Relaxed point defects in MgIn2SnAs4 (I-42m)

Each is one defect in a periodic cell, named by the atoms that it adds and removes. Nearby atoms may have rearranged, and its site needn't be the most stable one. Unless it was free, the lattice is the bulk crystal's, which may come from another functional.

One interstitial I atom (As24IIn12Mg6Sn6, charge -1), loosely relaxed in r2SCAN+rVV10:
49
Lattice="3.0373 -9.112 -6.0099 3.0373 9.112 -6.0099 9.112 -3.0373 6.0099" pbc="T T T"
I 5.316 -1.951 -9.75
In 6.062 3.001 -9.037
In 9.079 -0.086 -8.937
In 7.045 -3.638 -8.368
As 4.58 1.473 -7.467
As 4.774 -4.696 -7.417
As 7.986 -1.589 -7.075
Mg 3.156 -3.102 -6.09
Sn 6.069 -0.151 -6.039
Sn 6.042 6.019 -6.025
Sn 6.092 -6.318 -5.903
Mg 14.873 -3.14 -5.919
Mg 9.603 -3.137 -5.723
As 12.214 -3.491 -5.531
As 7.597 1.415 -4.661
As 4.499 4.386 -4.684
As 7.654 -4.617 -4.592
As 4.458 -7.778 -4.483
As 4.533 -1.594 -4.501
As 10.555 -1.152 -4.271
In 5.904 2.722 -3.302
In 9.137 -6.109 -3.021
In 6.128 -3.116 -3.047
In 12.03 -2.915 -2.973
In 12.123 2.98 -3.02
In 2.949 -0.127 -2.944
In 8.98 6.03 -2.928
In 8.942 0.188 -2.822
As 7.165 4.411 -1.811
As 10.626 -10.543 -1.551
As 7.585 -7.573 -1.504
As 4.554 -4.58 -1.51
As 10.662 -4.603 -1.463
As 4.559 1.339 -1.481
As 1.375 -1.555 -1.387
As 7.573 -1.594 -1.44
As 10.562 1.614 -1.381
Sn 8.833 3.167 -0.187
Mg 12.01 -0.104 -0.091
Sn 9.089 -9.064 0.026
Mg 6.066 -6.082 -0.024
Sn 9.097 -3.131 0.034
Mg 6.092 -0.083 0.056
As 10.694 -7.557 1.447
As 7.62 1.515 1.437
As 7.521 -4.591 1.53
As 10.634 -1.601 1.487
As 4.497 -1.548 1.482
In 9.193 0.055 2.962

One interstitial I atom (As24IIn12Mg6Sn6, charge +1), relaxed in r2SCAN+rVV10:
49
Lattice="3.0373 -9.112 -6.0099 3.0373 9.112 -6.0099 9.112 -3.0373 6.0099" pbc="T T T"
In 6.014 -3.022 -9.022
In 6.097 3.024 -8.976
As 4.558 -4.532 -7.455
As 7.621 -1.561 -7.536
As 4.558 1.47 -7.506
Sn 6.052 -0.094 -6.131
Sn 6.068 -6.072 -5.984
Sn 12.119 0.02 -5.997
Mg 9.109 3.018 -5.96
Mg 8.997 -2.936 -5.89
Sn 6.132 6.013 -5.941
Mg 3.75 2.338 -5.245
As 7.375 1.59 -4.647
As 4.552 -7.599 -4.513
As 7.596 -4.58 -4.494
As 13.652 -4.465 -4.505
As 4.574 -1.58 -4.54
As 10.588 -1.457 -4.492
As 4.583 4.595 -4.438
In 8.833 -0.004 -3.215
In 6.093 -9.115 -3.014
In 9.105 -6.109 -2.987
In 6.065 -3.086 -2.983
In 12.061 -3.015 -2.969
In 6.111 3.154 -2.883
In 3.169 -0.192 -2.82
As 10.041 2.203 -2.097
As 10.628 -10.584 -1.454
As 7.562 -7.582 -1.452
As 10.61 -4.582 -1.456
As 7.541 -1.513 -1.487
As 4.576 -4.59 -1.441
As 4.59 1.553 -1.448
As 7.463 4.838 -1.442
As 1.541 -1.555 -1.32
I 10.622 0.312 -0.419
Mg 12.129 -12.095 0.01
Mg 12.126 -6.086 0.015
Sn 9.083 -3.055 -0.012
Mg 6.113 0.049 0.006
Sn 8.939 3.324 0.029
As 4.59 -1.473 1.45
As 10.659 -7.623 1.499
As 7.575 -4.538 1.493
As 7.633 1.556 1.477
As 10.606 -1.783 1.742
In 9.276 -5.96 2.945
In 6.09 -2.958 2.999
In 9.139 0.026 3.041

One interstitial I atom (As24IIn12Mg6Sn6, atomic moments summing to 0.6 μB), loosely relaxed in r2SCAN+rVV10:
49
Lattice="3.0373 -9.112 -6.0099 3.0373 9.112 -6.0099 9.112 -3.0373 6.0099" pbc="T T T"
I 5.395 -1.702 -9.735
In 9.092 -0.081 -8.96
In 6.053 2.992 -9.04
In 6.957 -3.593 -8.348
As 4.724 -4.678 -7.415
As 4.566 1.498 -7.447
As 7.979 -1.564 -7.078
Mg 3.146 -3.093 -6.055
Mg 14.967 -3.086 -6.014
Sn 6.066 -0.116 -6.012
Sn 6.042 6.026 -6.02
Sn 6.081 -6.286 -5.906
Mg 9.505 -3.218 -5.728
As 12.291 -3.695 -5.424
As 7.619 -4.623 -4.559
As 7.57 1.474 -4.623
As 4.472 4.452 -4.644
As 4.474 -7.756 -4.495
As 4.545 -1.587 -4.495
As 10.568 -1.24 -4.402
In 5.882 2.794 -3.244
In 9.127 -6.118 -3.022
In 6.104 -3.113 -3.018
In 12.13 2.983 -3.03
In 9.025 6.042 -2.978
In 11.951 -2.887 -2.884
In 2.974 -0.117 -2.949
In 8.965 0.122 -2.918
As 7.267 4.45 -1.761
As 10.626 -10.556 -1.562
As 7.572 -7.574 -1.505
As 4.531 -4.589 -1.503
As 7.595 -1.596 -1.463
As 4.555 1.37 -1.465
As 10.636 -4.631 -1.438
As 1.402 -1.566 -1.416
As 10.588 1.537 -1.445
Sn 8.841 3.017 -0.206
Sn 9.112 -9.054 -0.021
Mg 6.054 -6.079 -0.028
Sn 9.091 -3.125 0.038
Mg 6.089 -0.104 0.02
Mg 12.027 -0.09 -0.039
As 10.681 -7.574 1.447
As 7.527 -4.602 1.514
As 4.506 -1.55 1.47
As 10.638 -1.611 1.492
As 7.585 1.463 1.457
In 9.199 0.032 2.957
